KCuMnN2 (P-4m2)

This crystal was modelled from KCuVN2 (P-4m2; itself a randomly generated crystal) by replacing V by Mn.

How was it computed?
We optimised the atoms and lattice with plane-wave PBEsol in VASP, keeping the symmetry. For comparison we relaxed it with the machine-learned potential SevenNet-0.

Computing times, on virtual CPUs of a shared server
Method | k-points | One run
PBEsol (VASP) | 10×10×6 | 3.9 min on 1 CPU
SevenNet-0 | n/a | under 1 s on 1 CPU
One run is the wall time to compute the 5-atom cell from scratch, at fixed geometry with those k-points, plus any analysis of its bands, orbitals and charges, which differs between methods.

A machine-learned potential finds that this structure, once disturbed, distorts and gains at least 17 meV per atom. The density of states is a broadened average over interpolated bands, and can be 20% or more from the value at the Fermi level itself. The formation energy's elemental references include antiferromagnetic fcc Mn. Bulk KCuMnN2 was computed with parallel spins. At its relaxed geometry under PBEsol, the lower of two antiparallel starts ends within 15 meV per magnetic atom, so the true order is left open.

Where are the atoms?
data_KCuMnN2
_symmetry_space_group_name_H-M 'P-4m2'
_symmetry_Int_Tables_number 115
_cell_length_a 3.534
_cell_length_b 3.534
_cell_length_c 6.031
_cell_angle_alpha 90
_cell_angle_beta 90
_cell_angle_gamma 90
loop_
_atom_site_label
_atom_site_fract_x
_atom_site_fract_y
_atom_site_fract_z
N1 0.5 0 0.357
K1 0 0 0
Mn1 0.5 0.5 0.5
Cu1 0 0 0.5

What does the calculation predict?
Formation energy (eV/atom): PBEsol gives 0.002, SevenNet-0 gives −0.082
Spin moment per atom (μB): PBEsol gives 0.58
Volume per atom (Å³): PBEsol gives 15.07, SevenNet-0 gives 14.52
Bulk modulus (GPa): SevenNet-0 gives 65
Density of states at E_F (states/eV per atom): PBEsol gives 0.49

It has no band gap in PBEsol, and the states at the Fermi level are mainly Mn d and N p.

What is known of its stability?
At 0 K, SevenNet-0 finds no imaginary vibration in a supercell of 20 atoms.